Relaxed structures from a DFT study of interstitial O near the interface of HfO2/SiO2 on Si(001)

They can include metastable forms and reference structures, such as a clean host or a free molecule. Learned potentials proposed many of the starting structures, and made any amorphous part.

A periodic cell (H8Hf66O261Si244, charge -1, net moment 1 μB), relaxed in HSE06:
579
Lattice="10.8885 10.8885 0 -10.8885 10.8885 0 1.0762 -0.3654 37.9438" pbc="T T T"
O -8.056 13.618 0.14
O 2.833 13.618 0.143
O -2.589 8.117 0.19
O -2.593 19.006 0.196
Si -1.444 9.268 0.255
Si -6.876 14.738 0.286
Si 4.012 14.739 0.288
Si -1.445 20.153 0.261
Si 1.577 1.73 0.417
Si 1.986 7.055 0.372
Si -6.817 9.391 0.404
Si 4.08 9.391 0.422
Si 1.577 12.617 0.417
Si 1.98 17.941 0.369
Si -3.705 6.977 0.486
Si -3.706 17.863 0.493
Si -1.736 3.575 0.613
Si -3.402 12.688 0.571
Si 7.485 12.686 0.581
Si -1.736 14.466 0.607
Si 0.22 8.149 1.537
Si 0.219 19.033 1.542
Si -8.084 10.942 1.609
Si 2.804 10.943 1.617
Si 3.004 5.461 1.71
Si -5.286 8.197 1.717
Si 5.609 8.192 1.738
Si -2.429 10.906 1.699
Si 8.46 10.903 1.711
Si -5.24 13.667 1.651
Si 5.648 13.671 1.66
Si 3.004 16.352 1.709
Si 0.079 2.764 1.844
Si -2.603 5.391 1.792
Si 0.075 13.653 1.841
Si -2.603 16.275 1.794
Si -1.13 6.801 2.983
Si -9.387 9.538 2.986
Si 1.498 9.537 2.989
Si -3.893 9.578 3.012
Si 7.006 9.572 3.036
Si -6.645 12.268 2.964
Si 4.241 12.271 2.973
Si 1.529 15.052 3.05
Si -1.129 17.683 2.987
Si -3.99 4.118 3.15
Si 1.533 4.162 3.054
Si -6.572 6.81 3.108
Si 4.315 6.801 3.117
Si -3.992 14.997 3.146
Si -1.128 1.297 3.182
Si -1.135 12.184 3.176
Si -2.529 8.179 4.333
Si -2.566 2.715 4.421
Si 2.899 2.74 4.358
Si 0.183 5.492 4.42
Si -8.004 8.196 4.369
Si 2.878 8.189 4.37
Si -5.288 10.914 4.359
Si 5.599 10.916 4.369
Si -2.575 13.592 4.421
Si 2.891 13.635 4.36
Si 0.183 16.376 4.425
Si -2.513 19.053 4.356
Si -5.275 5.482 4.521
Si 5.613 5.464 4.522
Si -10.656 10.84 4.482
Si 0.221 10.84 4.48
Si 4.249 9.545 5.739
Si -6.631 9.553 5.74
Si -1.191 14.975 5.749
Si 1.58 1.378 5.771
Si -1.183 4.099 5.755
Si 4.217 4.077 5.783
Si 1.53 6.846 5.762
Si 7.025 6.834 5.784
Si -3.863 6.861 5.779
Si -1.213 9.51 5.76
Si 9.706 9.5 5.772
Si -3.95 12.249 5.76
Si 1.565 12.269 5.767
Si 6.95 12.259 5.755
Si 4.214 14.982 5.774
Si 1.537 17.739 5.755
Si 0.188 2.735 7.112
Si -2.528 5.473 7.126
Si 2.87 5.462 7.111
Si -5.257 8.213 7.123
Si 0.13 8.159 7.111
Si 5.622 8.188 7.11
Si -7.96 10.913 7.14
Si -2.569 10.898 7.102
Si 2.907 10.911 7.128
Si 8.334 10.893 7.082
Si -5.302 13.601 7.123
Si 0.17 13.62 7.12
Si 5.598 13.629 7.102
Si -2.531 16.327 7.136
Si 2.877 16.371 7.111
Si 0.177 19.051 7.139
Si -1.203 1.368 8.44
Si -3.927 4.111 8.436
Si 1.472 9.544 8.418
Si 1.534 4.112 8.485
Si -6.625 6.824 8.461
Si -1.178 6.807 8.521
Si 4.246 6.807 8.454
Si -9.342 9.537 8.463
Si -3.899 9.57 8.503
Si 6.991 9.551 8.457
Si -6.627 12.273 8.536
Si -1.228 12.269 8.474
Si 4.276 12.275 8.481
Si -3.932 14.954 8.457
Si 1.524 15.014 8.461
Si -1.177 17.689 8.496
Si 2.826 8.18 9.742
Si -2.562 2.763 9.774
Si 5.599 5.415 9.806
Si -5.274 5.457 9.82
Si -7.958 8.198 9.83
Si 8.332 8.173 9.82
Si 0.111 10.871 9.807
Si 5.66 10.921 9.819
Si 11.05 10.885 9.786
Si 2.912 13.677 9.797
Si 2.883 2.765 9.871
Si 0.172 5.431 9.872
Si -2.561 8.179 9.859
Si -5.224 10.943 9.886
Si -2.586 13.629 9.865
Si 0.187 16.35 9.861
Si 4.197 9.552 11.03
Si 1.497 12.293 11.033
Si 1.441 1.41 11.132
Si 6.934 6.798 11.127
Si -1.181 4.024 11.179
Si -3.924 6.799 11.193
Si 1.549 6.821 11.189
Si -6.56 9.539 11.19
Si 9.704 9.524 11.174
Si 7.008 12.307 11.181
Si -1.242 15.034 11.19
Si 4.277 15.002 11.219
Si 1.57 17.728 11.191
Si 4.274 4.112 11.262
Si -1.227 9.533 11.256
Si -3.909 12.302 11.328
Si 2.887 10.976 12.341
Si 5.397 8.066 12.355
Si -7.952 10.988 12.377
Si 0.132 13.584 12.409
Si -2.566 5.408 12.505
Si 8.276 10.844 12.497
Si 0.228 19.101 12.548
Si -0.105 2.453 12.56
Si 2.891 5.481 12.598
Si 0.161 8.136 12.565
Si -5.219 8.165 12.61
Si 5.633 13.614 12.579
Si 2.948 16.413 12.574
Si -2.566 16.458 12.567
Si -2.587 10.868 12.688
Si -5.247 13.708 12.729
Si 1.424 3.929 13.54
Si 6.576 9.61 13.509
Si 1.578 9.622 13.697
Si 1.474 14.991 13.689
Si -9.174 9.581 13.752
Si 4.193 12.242 13.842
Si -1.182 6.715 13.91
Si -6.652 12.202 13.929
Si -1.149 12.263 13.907
Si 7.062 14.888 13.941
Si -1.196 17.851 13.935
Si -6.595 6.857 14.036
Si 4.177 6.929 14.018
Si -3.883 9.455 14.127
Si -3.872 15.188 14.069
Si 9.197 11.247 14.591
Si 2.5 2.49 14.988
Si -0.026 4.97 14.981
Si 2.572 13.45 15.022
Si 0.001 16.166 15.037
Si -2.213 2.663 15.133
Si 3.215 8.815 15.139
Si 5.026 10.416 15.051
Si 0.515 11.111 15.136
Si 0.54 0.062 15.21
Si -7.549 8.718 15.214
Si -5.783 10.393 15.2
Si -2.181 13.94 15.167
Si -4.973 5.645 15.267
Si 6.002 6.143 15.304
Si -2.649 7.787 15.425
O 8.525 9.848 15.404
O 1.375 1.427 15.523
O -1.064 3.793 15.525
O 7.043 7.398 15.602
Si 8.493 8.212 15.59
O 1.53 12.313 15.564
O -3.822 6.703 15.733
O -1.062 15.049 15.658
H 0.714 5.554 16.117
H 0.813 16.759 16.123
O 2.971 3.314 16.314
H 5.562 10.748 16.401
O 3.06 14.198 16.383
O 0.297 10.292 16.548
O -2.692 13.126 16.496
O 2.478 8.704 16.636
H -5.499 10.809 16.604
O 7.966 13.183 16.564
O -8.25 8.579 16.728
O 5.226 16.13 16.69
O 0.496 21.057 16.658
O 5.382 5.714 16.758
O -1.992 8.061 16.922
O -1.813 18.883 17.101
Si 1.272 9.389 17.496
Si 1.473 20.196 17.61
O -4.364 14.528 17.837
Si 2.629 3.426 17.882
Si 2.622 14.239 17.934
O -0.836 5.911 17.984
Si -3.011 13.653 17.987
O 1.116 4.011 18.104
Si 5.402 4.776 18.061
Si 7.871 13.624 18.092
O 1.098 14.798 18.088
O -0.69 16.784 18.096
Si -1.095 7.501 18.159
O 0.332 8.259 18.169
O 6.481 14.429 18.24
Si 5.322 15.54 18.173
Si -0.908 18.364 18.316
O 3.887 4.314 18.438
O 0.534 19.104 18.36
O -1.608 3.464 18.494
O -1.64 14.373 18.505
Si -0.351 4.505 18.644
O 2.729 12.759 18.555
O -8.125 12.859 18.564
O 3.818 15.108 18.624
O -8.718 10.27 18.717
O 1.943 10.26 18.688
Si -0.322 15.33 18.689
O 7.585 12.337 19
O -3.454 12.463 18.968
O 5.976 5.592 19.336
O -5.019 5.683 19.308
Si 2.088 11.645 19.513
Si -8.703 11.688 19.502
O -1.853 7.747 19.607
O -1.717 18.609 19.728
O 0.658 1.252 19.863
O 0.602 12.19 19.908
O 6.764 10.034 20.006
O -4.202 10.12 19.965
O -0.155 4.761 20.219
Si -3.345 11.485 20.238
Si 7.64 11.389 20.278
O -0.113 15.527 20.27
O -1.746 11.198 20.408
O 9.234 11.107 20.481
Si -4.508 5.23 20.786
Si -4.492 16.075 20.84
O 2.952 11.469 20.863
O -7.85 11.551 20.863
Si -0.394 1.031 21.043
O -3.061 4.573 21.054
Si -0.479 11.936 21.053
O -3.046 15.438 21.13
Si -1.668 7.99 21.201
Hf -4.863 8.822 21.274
Hf 6.032 8.786 21.319
Si -1.64 18.869 21.316
O 5.29 15.083 21.433
O -4.497 6.684 21.523
O -5.601 15.045 21.455
O 6.38 6.651 21.555
O -0.504 8.948 21.589
O -3.789 12.125 21.646
O 3.277 5.78 21.683
O 7.166 12.05 21.665
O 3.25 16.67 21.684
Hf -1.171 4.472 21.811
O -0.551 19.879 21.765
O -0.8 2.413 21.876
O -6.699 8.245 21.893
O 4.176 8.246 21.907
O -0.846 13.298 21.927
Hf -1.156 15.344 21.858
O -3.011 8.572 22.016
O -1.553 6.585 22.066
O 7.868 8.523 22.087
O 2.848 3.182 22.19
Si 3.9 4.386 22.215
O 1.579 7.715 22.155
O 2.877 14.049 22.177
Si 3.901 15.28 22.197
O -1.517 17.456 22.155
O 1.587 18.64 22.16
O 0.302 0.32 22.327
O 0.156 11.167 22.333
Si 3.038 7.206 22.386
Si 3.042 18.105 22.379
O -5.414 10.257 22.583
O 5.444 10.262 22.586
Hf 3.158 11.937 22.768
Hf -7.737 11.959 22.782
Hf 0.713 9.246 23.12
O 0.392 4.811 23.153
O 0.405 15.697 23.176
Hf 0.756 20.162 23.181
Hf -3.297 6.647 23.32
O -8.226 9.988 23.292
O 2.608 9.975 23.286
Hf -3.297 17.517 23.364
Hf 6.612 11.736 23.536
Hf -4.288 11.755 23.529
O -5.985 12.835 23.58
O 4.922 12.827 23.57
O 1.603 12.716 23.715
O 1.622 1.853 23.77
O -4.402 5.021 23.833
Hf -0.416 1.575 23.932
O 3.856 4.617 23.868
O -2.024 4.885 23.941
O 3.859 15.502 23.854
O -4.409 15.894 23.854
Hf -0.434 12.438 23.955
O -2.466 12.878 24.028
O 8.439 12.903 24.006
O -2.02 15.753 23.994
O 3.361 7.226 24.059
O -4.984 7.616 24.07
O 5.894 7.613 24.078
Hf -6.403 9.205 24.133
Hf 4.46 9.206 24.133
O 3.372 18.116 24.053
Hf 1.856 3.86 24.192
Hf 1.865 14.725 24.187
Hf -0.456 6.053 24.724
O 0.586 7.846 24.659
O -0.232 10.618 24.738
O 10.661 10.646 24.732
Hf -0.444 16.939 24.741
O 0.603 18.735 24.686
O -2.149 7.457 24.782
O -2.145 18.34 24.811
O -4.647 10.173 24.905
O 6.24 10.163 24.905
Hf 5.054 5.929 25.015
Hf -3.376 14.502 25.042
Hf 7.523 14.512 25.02
Hf 5.06 16.816 24.996
O -7.155 11.242 25.102
O 3.733 11.228 25.07
O 0.122 3.082 25.268
O 0.141 13.952 25.269
O 1.38 5.506 25.463
O -4.308 12.581 25.541
O 6.604 12.574 25.532
O 1.396 16.383 25.467
Hf -6.346 13.091 25.723
Hf 4.561 13.086 25.701
O 2.726 3.037 25.915
O 2.737 13.898 25.898
O 5.604 14.903 25.937
Hf 2.165 7.335 26.016
O -7.162 8.79 26.033
O 3.721 8.788 26.035
O -5.292 14.911 25.966
Hf 2.181 18.216 26.024
O -4.177 6.279 26.34
O 6.712 6.28 26.349
O 3.758 6.042 26.522
O -2.267 9.779 26.527
O 8.632 9.782 26.531
O 3.775 16.922 26.518
O -1.096 6.011 26.602
O -1.078 16.897 26.622
Hf -2.576 7.592 26.781
Hf 8.318 7.591 26.802
Hf -0.348 10.438 26.792
Hf 10.549 10.45 26.794
Hf -4.045 10.661 26.765
Hf 6.85 10.657 26.762
O 1.476 0.789 26.868
O -2.889 3.767 26.92
O 1.294 9.133 26.878
Hf -7.85 10.483 26.925
Hf 3.037 10.486 26.915
O 1.47 11.67 26.862
O -2.89 14.654 26.936
O 1.299 20.026 26.884
O -0.942 1.472 27.06
O -0.948 12.353 27.054
Hf 0.948 2.726 27.166
Hf 0.95 13.606 27.167
O 4.708 11.803 27.35
O -6.184 11.812 27.371
O -4.376 8.842 27.57
O 6.523 8.84 27.573
Hf -4.364 4.93 27.904
Hf -4.368 15.817 27.917
O -0.9 7.946 28.018
O -0.901 18.83 28.039
O 1.948 6.913 28.073
O 1.965 17.804 28.077
O -0.491 3.929 28.208
O -3.615 12.039 28.197
O 7.273 12.041 28.193
O -0.487 14.808 28.213
O 2.246 3.801 28.333
O 2.254 14.681 28.324
Hf -2.001 13.394 28.395
Hf 8.885 13.402 28.39
Hf 3.387 5.481 28.504
O -5.975 14.59 28.497
O 4.92 14.587 28.478
Hf 3.396 16.363 28.501
O -2.849 6.186 28.551
O -2.848 17.07 28.561
Hf -0.919 5.872 28.745
Hf -0.917 16.752 28.757
O -5.658 6.411 28.857
O 5.225 6.415 28.856
O -8.102 9.728 28.89
O 2.785 9.73 28.878
O -0.257 10.338 28.873
O 10.636 10.339 28.871
Hf 0.843 8.522 28.979
Hf 0.845 19.408 28.984
Hf -5.286 12.781 29.214
Hf 5.603 12.782 29.206
O 0.927 1.879 29.368
Hf -5.115 8.35 29.396
Hf 5.772 8.352 29.396
O 0.929 12.763 29.362
O -3.582 14.359 29.423
O 7.306 14.364 29.417
O -5.473 10.503 29.665
O 5.411 10.502 29.657
O -7.153 12.411 29.91
O 3.735 12.41 29.899
O 0.183 6.949 30.113
O 0.196 17.828 30.118
Hf 2.36 2.983 30.211
Hf 2.359 13.869 30.208
O -1.609 12.768 30.282
O 9.275 12.77 30.277
O 2.896 5.121 30.386
O -3.505 8.225 30.378
O 7.38 8.229 30.381
O 2.9 16.001 30.381
Hf -7.268 10.384 30.537
Hf 3.614 10.383 30.53
Hf 0.01 11.381 30.588
Hf 10.898 11.382 30.588
O -1.341 4.656 30.76
O -1.341 15.544 30.763
O -6.464 8.498 30.907
O 4.419 8.5 30.904
O 0.913 9.368 30.886
O 0.901 20.254 30.89
O 5.858 13.39 31.248
O -5.03 13.389 31.256
Hf -2.955 14.137 31.411
Hf 7.934 14.137 31.406
O 1.945 0.853 31.609
O 1.949 11.746 31.605
O 1.067 3.695 31.672
O 1.067 14.582 31.669
Si -3.169 8.412 31.944
Si 7.719 8.413 31.946
Si -0.301 4.504 31.975
Si -0.3 15.39 31.977
O 3.512 3.397 32.066
O -3.816 4.928 32.087
Hf 0.278 7.872 32.142
O 3.513 14.282 32.065
O -3.815 15.818 32.092
Hf 0.277 18.757 32.145
O -1.711 7.848 32.194
O -1.712 18.733 32.193
O 2.403 7.224 32.262
O -3.416 9.955 32.328
O 7.475 9.955 32.333
O -1.004 10.986 32.28
O 9.884 10.994 32.282
O 2.405 18.11 32.261
Hf 2.521 5.197 32.465
Si -6.06 13.492 32.518
Si 4.831 13.491 32.515
Hf 2.522 16.084 32.462
O 0.359 5.821 32.617
O -3.066 12.597 32.635
O 7.819 12.6 32.634
O 0.36 16.706 32.621
O -7.676 9.847 32.707
O 3.212 9.849 32.703
O -4.374 7.594 32.759
O 6.513 7.595 32.761
O 4.734 5.963 32.95
Si -2.471 11.139 32.932
Si 8.417 11.143 32.934
O -6.643 12.012 32.88
O 4.251 12.012 32.878
O 4.735 16.849 32.948
Hf -6.827 7.962 32.967
Hf 4.06 7.964 32.966
Si -8.151 11.367 32.999
Si 2.741 11.37 32.997
O -1.113 3.6 33.085
Si -4.506 5.945 33.097
Si 6.381 5.947 33.1
O -1.112 14.486 33.087
O 0.29 8.722 33.931
O -5.465 14.201 33.856
O 5.426 14.2 33.855
O 0.288 19.609 33.934
O 1.911 0.784 34.313
O 1.913 11.676 34.309
O 2.443 5.221 34.423
O 2.444 16.105 34.42
O -3.702 5.842 34.508
O -3.706 16.733 34.513
O -2.625 10.96 34.553
O 8.265 10.965 34.555
Si -0.906 3.441 34.746
Si -0.906 14.328 34.748
O 3.418 7.633 34.819
O 3.418 18.516 34.819
O 0.617 2.885 35.087
O 0.617 13.772 35.09
O -1.633 7.46 35.241
O -1.634 18.347 35.246
O 3.477 2.524 35.331
O -1.262 4.912 35.294
O -2.101 13.395 35.259
O 3.479 13.414 35.331
O 8.788 13.399 35.261
O -1.267 15.798 35.297
Si 2.442 6.472 35.442
Si -0.143 8.142 35.362
Si -5.788 13.676 35.382
Si 5.102 13.677 35.382
Si 2.441 17.355 35.44
Si -0.144 19.028 35.366
Si 1.947 1.949 35.451
Si -2.41 6.061 35.479
O -4.695 12.457 35.511
O 6.195 12.459 35.514
Si 1.948 12.837 35.451
Si -2.413 16.949 35.484
Si -3.084 12.134 35.562
Si 7.807 12.137 35.566
O 0.935 6.996 35.719
O 0.934 17.88 35.718
O -0.1 9.219 36.604
O -5.468 14.677 36.625
O 5.421 14.677 36.627
O -0.099 20.103 36.609
O 1.854 1.252 36.906
O 2.855 5.906 36.905
O 1.858 12.138 36.905
O 2.851 16.786 36.904
O -3.041 6 36.969
O -3.043 16.889 36.975
H -5.103 9.598 37.132
O -2.756 11.683 37.063
O 8.134 11.688 37.069
H -0.19 3.625 37.22
H 5.801 9.6 37.154
H -0.186 14.523 37.218
O -6.832 7.9 37.879
O 4.07 7.9 37.889
